Relaxed surfaces of TcHf2Nb9 (Pmm2)

Miller indices refer to the conventional cell with roughly a = 3.3 Å, b = 4.7 Å, c = 14.0 Å. A slab's termination, or an adsorbate's site, needn't be the most stable one. Unless it was free, the lattice is the bulk crystal's, which may come from another functional.

A (001) slab (2 Hf, 9 Nb and 1 Tc atoms), relaxed in r2SCAN with the first 4 atoms held:
12
Lattice="3.3174 0 0 0 4.7078 0 0 0 26.8473" pbc="T T F"
Nb 1.659 0 12.383
Nb 0 2.354 12.369
Nb 0 0 14.706
Nb 1.659 2.354 14.66
Hf 1.659 0 7.726
Nb 0 2.354 7.87
Nb 1.659 2.354 10.027
Nb 0 0 10.097
Nb 0 2.354 16.929
Nb 1.659 0 17.076
Tc 0 0 19.021
Hf 1.659 2.354 19.342

A (001) slab (2 Hf, 9 Nb and 1 Tc atoms), relaxed in r2SCAN with the first 4 atoms held:
12
Lattice="3.3174 0 0 0 4.7078 0 0 0 26.8698" pbc="T T F"
Nb 1.659 2.354 12.111
Nb 0 0 12.157
Nb 0 2.354 14.324
Nb 1.659 0 14.543
Nb 0 0 7.609
Nb 1.659 2.354 7.602
Nb 1.659 0 9.796
Nb 0 2.354 9.817
Tc 0 0 16.704
Hf 1.659 2.354 16.791
Hf 1.659 0 18.957
Nb 0 2.354 19.211

A (010) slab (6 Hf, 27 Nb and 3 Tc atoms), relaxed in r2SCAN with the first 12 atoms held:
36
Lattice="3.3174 0 0 0 14.0152 0 0 0 26.7696" pbc="T T F"
Nb 1.659 2.157 12.208
Nb 0 4.542 12.208
Nb 1.659 6.866 12.208
Nb 0 9.199 12.208
Hf 1.659 11.749 12.208
Tc 0 14.009 12.208
Nb 0 2.376 14.562
Nb 1.659 4.589 14.562
Nb 0 6.88 14.562
Nb 1.659 9.188 14.562
Nb 0 11.345 14.562
Hf 1.659 13.917 14.562
Hf 1.659 11.922 7.421
Nb 1.659 2.116 7.645
Nb 0 4.597 7.626
Nb 1.659 6.858 7.555
Tc 0 0.066 7.683
Nb 0 9.079 7.663
Nb 0 11.409 9.7
Nb 0 2.343 9.866
Nb 1.659 4.584 9.865
Nb 0 6.884 9.869
Nb 1.659 9.192 9.852
Hf 1.659 13.911 9.9
Nb 1.659 2.2 16.911
Nb 0 4.575 16.886
Nb 1.659 6.885 16.913
Nb 0 9.199 16.912
Tc 0 13.99 16.917
Hf 1.659 11.672 16.966
Nb 0 6.878 19.13
Hf 1.659 13.937 19.103
Nb 0 2.435 19.172
Nb 1.659 4.572 19.166
Nb 1.659 9.22 19.196
Nb 0 11.324 19.312

A (113) slab (10 Hf, 45 Nb and 5 Tc atoms), relaxed in r2SCAN with the first 12 atoms held:
60
Lattice="5.7592 0 0 -0.0267 16.2052 0 0 0 24.584" pbc="T T F"
Nb 1.924 9.386 12.205
Tc 0 12.126 12.228
Hf 0.955 14.762 12.191
Nb 1.938 1.442 12.298
Nb 4.817 1.452 12.303
Nb 0.013 4.129 12.29
Nb 2.893 4.141 12.297
Nb 0.969 6.791 12.267
Nb 3.848 6.831 12.29
Nb 4.804 9.575 12.315
Hf 2.88 12.206 12.275
Nb 3.835 15.111 12.393
Hf 4.697 1.267 7.547
Nb -0.004 11.992 7.621
Nb 1.852 1.67 7.713
Nb 2.88 4.193 7.677
Nb 0.038 4.262 7.696
Nb 0.941 6.809 7.674
Nb 3.822 6.817 7.725
Nb 1.87 9.47 7.72
Nb 4.812 9.505 7.688
Hf 0.979 14.834 7.673
Nb 2.851 12.302 7.777
Tc 3.867 14.786 7.75
Hf 2.879 16.171 9.837
Nb 0.053 0.219 9.943
Nb 0.958 2.813 9.93
Nb 3.83 2.805 9.909
Nb 2.87 8.145 9.933
Nb -0.014 8.166 9.95
Nb 3.825 10.777 9.878
Tc 1.904 13.471 9.886
Hf 4.803 13.554 9.944
Nb 1.921 5.482 9.97
Nb 4.799 5.485 9.959
Nb 0.935 10.888 9.993
Nb 2.897 0.077 14.648
Nb 0.976 2.785 14.633
Nb 3.852 2.764 14.615
Nb 4.81 5.444 14.614
Nb 1.935 5.483 14.623
Nb 0 8.083 14.557
Nb 2.896 8.221 14.631
Tc 3.861 10.806 14.598
Hf 0.98 10.872 14.615
Hf 4.8 13.453 14.556
Nb 0.002 0.07 14.661
Nb 1.909 13.66 14.808
Tc 1.917 9.356 16.729
Nb 1.944 1.444 16.834
Nb 3.85 6.695 16.818
Nb 1.024 6.918 16.823
Nb 4.796 1.485 16.913
Nb 0.004 4.081 16.853
Nb 2.892 4.116 16.865
Hf 4.831 9.539 16.87
Hf 2.957 12 16.903
Nb 0.87 14.935 16.897
Nb 3.856 15.021 16.881
Nb 0.079 12.404 16.994

A (011) slab (6 Hf, 27 Nb and 3 Tc atoms), relaxed in r2SCAN with the first 14 atoms held:
36
Lattice="3.3174 0 0 0 14.7848 0 0 0 28.3298" pbc="T T F"
Nb 0 4.501 11.904
Nb 0 11.719 11.963
Hf 1.659 2.155 12.692
Nb 1.659 9.506 12.706
Nb 0 7.304 13.446
Nb 0 14.502 13.511
Nb 1.659 5.042 14.205
Nb 1.659 12.458 14.198
Tc 0 2.993 14.894
Nb 0 10.269 14.933
Hf 1.659 0.85 15.614
Nb 1.659 8.097 15.662
Nb 0 6 16.367
Nb 0 13.218 16.426
Nb 0 10.147 7.808
Nb 1.659 8.011 8.334
Hf 1.659 0.818 8.473
Nb 0 13.129 8.889
Nb 0 5.889 9.009
Nb 1.659 10.985 9.741
Nb 1.659 3.689 9.78
Tc 0 1.494 10.424
Nb 0 8.762 10.515
Hf 1.659 14.051 11.121
Nb 1.659 6.582 11.213
Hf 1.659 3.637 17.115
Nb 1.659 11.059 17.162
Nb 0 8.866 17.877
Nb 0 1.324 18.115
Nb 1.659 6.625 18.636
Nb 1.659 13.987 18.646
Tc 0 4.519 19.204
Nb 0 11.802 19.276
Nb 1.659 9.575 20.041
Hf 1.659 2.731 20.102
Nb 0 7.494 20.578
